Relaxed structures: P42/nmc HfO2(100) on Fddd BaAu2P4(001)

3 cells of HfO2(100) on 2 of BaAu2P4(001), with [011] along [100]; the film is strained by +4.4% and +0.8% in the plane and −2.0% along its normal. The learned potential PET-MAD placed the film on the substrate, for up to three pairs of terminations. DFT then relaxed up to 6 Å on each side of the interface, with the rest of the substrate held and the rest of the film rigid, and the same atoms of each slab alone.

The interface (20 Au, 10 Ba, 33 Hf, 66 O and 40 P atoms), relaxed in r2SCAN+rVV10:
169
Lattice="-3.8524 5.2573 0 -7.1747 -5.2573 0 0 0 60.48" pbc="T T F"
Au -11.014 -0.011 7.423
Au -5.5 -0.011 7.423
P -7.302 -2.954 7.627
P -5.344 -2.332 7.605
P -5.641 2.303 7.627
P -3.683 2.925 7.605
Ba -8.258 -0.003 9.217
Ba -2.744 -0.003 9.217
P -6.936 -3.549 10.97
P -5.746 -1.706 10.97
P -5.275 1.708 10.97
P -4.085 3.551 10.97
Au -9.098 -2.628 11.12
Au -7.436 2.629 11.12
Au -8.27 0 12.826
Au -2.757 0 12.826
P -6.584 -4.333 13.007
P -6.104 -0.924 13.007
P -4.923 0.924 13.007
P -4.443 4.333 13.007
Ba -3.587 -2.629 14.718
Ba -1.926 2.629 14.718
P -6.573 -0.285 16.429
P -1.059 -0.285 16.429
P -9.968 0.285 16.429
P -4.454 0.285 16.429
Au -6.344 -2.629 16.61
Au -4.683 2.629 16.61
Au -3.587 -2.629 18.292
Au -1.926 2.629 18.292
P -9.329 -0.285 18.472
P -3.816 -0.285 18.472
P -7.211 0.285 18.472
P -1.698 0.285 18.472
Ba -6.344 -2.629 20.184
Ba -4.683 2.629 20.184
P -8.861 -0.924 21.895
P -3.348 -0.924 21.895
P -7.679 0.924 21.895
P -2.166 0.924 21.895
Au -5.514 0 22.076
Au 0 0 22.076
Au -6.344 -2.629 23.757
Au -4.683 2.629 23.757
P -8.51 -1.705 23.938
P -2.996 -1.705 23.938
P -8.031 1.704 23.938
P -2.517 1.704 23.938
Ba -5.514 0 25.649
Ba 0 0 25.649
P -4.647 -2.914 27.36
P -8.042 -2.344 27.36
P -2.985 2.344 27.36
P -6.381 2.914 27.36
Au -8.27 0 27.541
Au -2.757 0 27.541
Au -0.124 0.056 29.206
Au -5.421 0.04 29.282
P -7.302 -2.874 29.352
P -5.213 -2.279 29.379
P -3.79 2.994 29.372
P -5.854 2.342 29.456
Ba -8.413 0.188 30.886
P -3.153 2.861 31.534
Au -8.014 -2.854 31.733
Au -6.279 1.503 32.748
P -3.945 1.291 32.791
P -4.426 -2.451 32.993
Ba -1.552 -0.683 33.035
P -6.328 -3.552 33.155
O -4.034 -1.911 34.491
O -1.604 0.689 35.322
O -5.118 3.214 35.349
Hf -6.951 1.782 35.527
Hf -7.101 -3.389 35.593
O -5.114 0.686 35.598
Hf -3.39 1.873 35.609
O -8.72 -2.013 35.664
O -8.855 1.029 35.662
Hf -1.49 -0.81 36.946
O -6.425 -2.163 37.067
O -3.304 -2.14 37.067
Hf -8.93 -0.519 37.059
O -6.966 -4.811 37.182
Hf -5.117 -0.472 37.304
O -7.006 0.412 37.28
O -3.187 0.503 37.282
O -3.511 3.131 37.259
O -8.673 -1.523 38.865
O -5.132 1.083 38.885
Hf -7.004 2.119 38.946
O -5.435 3.771 38.894
Hf -6.762 -3.14 38.951
O -4.965 -1.572 39.023
O -8.845 1.107 38.953
Hf -3.19 2.042 38.987
O -1.401 1.194 39.137
O -6.782 -4.747 40.687
O -6.846 -2.107 40.687
O -3.17 -2.107 40.687
Hf -8.814 -0.479 40.687
Hf -5.138 -0.479 40.687
Hf -1.463 -0.479 40.687
O -6.958 0.51 40.687
O -3.283 0.51 40.687
O -3.347 3.15 40.687
Hf -6.766 -3.16 42.434
O -8.735 -1.532 42.433
O -5.059 -1.532 42.433
O -8.798 1.108 42.433
O -5.122 1.109 42.433
O -1.447 1.109 42.433
Hf -6.943 2.097 42.434
Hf -3.267 2.097 42.434
O -5.236 3.726 42.433
O -6.782 -4.747 44.179
O -6.846 -2.107 44.18
O -3.17 -2.107 44.18
Hf -8.814 -0.479 44.18
Hf -5.138 -0.479 44.18
Hf -1.463 -0.479 44.18
O -6.958 0.51 44.179
O -3.283 0.51 44.179
O -3.347 3.15 44.18
Hf -6.766 -3.16 45.926
O -8.735 -1.532 45.926
O -5.059 -1.532 45.926
O -8.798 1.108 45.925
O -5.122 1.109 45.925
O -1.447 1.109 45.925
Hf -6.943 2.097 45.926
Hf -3.267 2.097 45.926
O -5.236 3.726 45.926
O -6.782 -4.747 47.672
O -6.846 -2.107 47.672
O -3.17 -2.107 47.672
Hf -8.814 -0.479 47.672
Hf -5.138 -0.479 47.672
Hf -1.463 -0.479 47.672
O -6.958 0.51 47.672
O -3.283 0.51 47.672
O -3.347 3.15 47.672
Hf -6.683 -3.212 49.317
O -8.744 1.155 49.308
O -5.068 1.155 49.308
O -1.392 1.155 49.308
Hf -6.86 2.045 49.317
Hf -3.184 2.045 49.317
O -8.86 -1.478 49.48
O -5.185 -1.478 49.48
O -5.361 3.779 49.48
O -6.981 -2.359 51.179
O -3.306 -2.359 51.179
O -3.482 2.898 51.179
O -10.558 0.229 51.261
O -6.883 0.229 51.261
O -3.207 0.229 51.261
Hf -8.736 -0.868 51.48
Hf -5.06 -0.868 51.48
Hf -1.385 -0.868 51.48
Hf -6.699 -3.572 52.717
Hf -6.876 1.686 52.717
Hf -3.2 1.686 52.717
O -8.889 -2.112 53.031
O -5.213 -2.112 53.031
O -8.727 0.675 52.998
O -5.052 0.675 52.998
O -1.376 0.675 52.998
O -5.39 3.145 53.031

The strained slab of P42/nmc HfO2(100) alone (33 Hf and 66 O atoms), relaxed in r2SCAN+rVV10:
99
Lattice="-3.8524 5.2573 0 -7.1747 -5.2573 0 0 0 32" pbc="T T F"
O -9.032 -2.093 7.133
O -5.011 -2.235 7.235
O -8.693 0.574 7.21
O -5.136 0.611 7.185
O -1.332 0.7 7.274
O -5.198 3.078 7.282
Hf -6.64 -3.671 7.505
Hf -6.923 1.692 7.545
Hf -3.325 1.786 7.515
Hf -8.727 -0.931 8.726
Hf -5.049 -0.862 8.715
Hf -1.39 -0.819 8.779
O -6.953 -2.328 8.943
O -3.246 0.274 8.936
O -10.505 0.255 9.014
O -6.892 0.284 9.018
O -3.202 -2.281 9.054
O -3.399 2.957 9.104
O -5.185 -1.445 10.712
O -8.742 -1.486 10.756
O -5.31 3.799 10.756
Hf -6.682 -3.163 10.882
O -8.734 1.21 10.944
O -5.037 1.181 10.937
O -1.367 1.15 10.871
Hf -3.16 2.049 10.92
Hf -6.838 2.052 10.902
O -6.747 -4.725 12.545
O -6.811 -2.085 12.545
O -3.136 -2.085 12.545
Hf -8.779 -0.457 12.546
Hf -5.104 -0.457 12.546
Hf -1.428 -0.457 12.546
O -6.923 0.532 12.545
O -3.248 0.532 12.545
O -3.312 3.172 12.545
Hf -6.731 -3.138 14.292
O -8.7 -1.51 14.291
O -5.024 -1.51 14.291
O -8.764 1.131 14.291
O -5.088 1.131 14.291
O -1.412 1.131 14.291
Hf -6.908 2.119 14.292
Hf -3.232 2.119 14.292
O -5.201 3.748 14.291
O -6.747 -4.725 16.038
O -6.811 -2.085 16.038
O -3.136 -2.085 16.038
Hf -8.779 -0.457 16.038
Hf -5.104 -0.457 16.038
Hf -1.428 -0.457 16.038
O -6.923 0.532 16.038
O -3.248 0.532 16.038
O -3.312 3.172 16.038
Hf -6.731 -3.138 17.785
O -8.7 -1.51 17.784
O -5.024 -1.51 17.784
O -8.764 1.131 17.784
O -5.088 1.131 17.784
O -1.412 1.131 17.784
Hf -6.908 2.119 17.785
Hf -3.232 2.119 17.785
O -5.201 3.748 17.784
O -6.747 -4.725 19.53
O -6.811 -2.085 19.531
O -3.136 -2.085 19.531
Hf -8.779 -0.457 19.531
Hf -5.104 -0.457 19.531
Hf -1.428 -0.457 19.531
O -6.923 0.532 19.53
O -3.248 0.532 19.53
O -3.312 3.172 19.531
Hf -6.648 -3.19 21.175
O -8.709 1.177 21.167
O -5.033 1.177 21.167
O -1.358 1.177 21.167
Hf -6.825 2.067 21.175
Hf -3.149 2.067 21.175
O -8.826 -1.456 21.339
O -5.15 -1.456 21.339
O -5.327 3.801 21.339
O -6.947 -2.337 23.038
O -3.271 -2.337 23.038
O -3.448 2.92 23.038
O -10.524 0.251 23.119
O -6.848 0.251 23.119
O -3.172 0.251 23.119
Hf -8.701 -0.845 23.338
Hf -5.026 -0.845 23.338
Hf -1.35 -0.845 23.338
Hf -6.664 -3.55 24.576
Hf -6.841 1.708 24.576
Hf -3.165 1.708 24.576
O -8.854 -2.09 24.889
O -5.179 -2.09 24.889
O -8.693 0.697 24.857
O -5.017 0.697 24.857
O -1.341 0.698 24.857
O -5.355 3.168 24.889
